Relaxed crystal structures

SrMn2H6 (P6/mmm), relaxed in r2SCAN:
{"group": "P6/mmm", "cell": {"a": 4.714, "c": 4.773}, "sites": [["Sr", "1a", 0, 0, 0], ["Mn", "2d", "1/3", "2/3", 0.5], ["H", "6i", 0.5, 0, 0.2644]]}

SrLaMn2O6 (Fm-3m), relaxed in r2SCAN:
{"group": "Fm-3m", "cell": {"a": 7.696}, "sites": [["La", "4a", 0, 0, 0], ["Sr", "4b", 0.5, 0.5, 0.5], ["Mn", "8c", 0.25, 0.25, 0.25], ["O", "24d", 0, 0.25, 0.25]]}

Sr2MnReO6 (P21/c), relaxed in r2SCAN:
{"group": "P2_1/n", "cell": {"a": 5.625, "b": 5.621, "c": 7.944, "beta": 90.3}, "sites": [["Mn", "2a", 0, 0, 0], ["Re", "2d", 0, 0, 0.5], ["Sr", "4e", 0.999, 0.521, 0.251], ["O", "4e", 0.0504, 0.9929, 0.2582], ["O", "4e", 0.2879, 0.2275, 0.9729], ["O", "4e", 0.2373, 0.705, 0.9751]]}

SrMnH3 (P4/mmm), relaxed in r2SCAN:
{"group": "P4/mmm", "cell": {"a": 3.79, "c": 4.002}, "sites": [["Sr", "1a", 0, 0, 0], ["Mn", "1d", 0.5, 0.5, 0.5], ["H", "1c", 0.5, 0.5, 0], ["H", "2e", 0, 0.5, 0.5]]}

SrMn2H6 (I41md), relaxed in r2SCAN:
{"group": "I4_1md", "cell": {"a": 4.703, "c": 16.466}, "sites": [["Sr", "4a", 0, 0, 0], ["Mn", "4a", 0, 0, 0.4178], ["Mn", "4a", 0, 0, 0.5838], ["H", "16c", 0.2541, 0.2404, 0.3749], ["H", "8b", 0, 0.2325, 0.5011]]}

SrMn2H6 (Imma), relaxed in r2SCAN:
{"group": "Imma", "cell": {"a": 4.747, "b": 4.741, "c": 16.337}, "sites": [["Sr", "4e", 0, 0.25, 0.8767], ["Mn", "4e", 0, 0.25, 0.2889], ["Mn", "4e", 0, 0.25, 0.4555], ["H", "8g", 0.25, 0.0153, 0.25], ["H", "8f", 0.2435, 0.5, 0.5], ["H", "8h", 0, 0.0182, 0.3706]]}

SrMn2H6 (Fd-3m), relaxed in r2SCAN:
{"group": "Fd-3m", "origin": 2, "cell": {"a": 8.582}, "sites": [["Sr", "8b", 0.375, 0.375, 0.375], ["Mn", "16c", 0, 0, 0], ["H", "48f", 0.3403, 0.125, 0.125]]}

Sr2MnRuO6 (I4/m), relaxed in r2SCAN:
{"group": "I4/m", "cell": {"a": 5.401, "c": 8.127}, "sites": [["Mn", "2a", 0, 0, 0], ["Ru", "2b", 0, 0, 0.5], ["Sr", "4d", 0, 0.5, 0.25], ["O", "4e", 0, 0, 0.2574], ["O", "8h", 0.2886, 0.2058, 0]]}
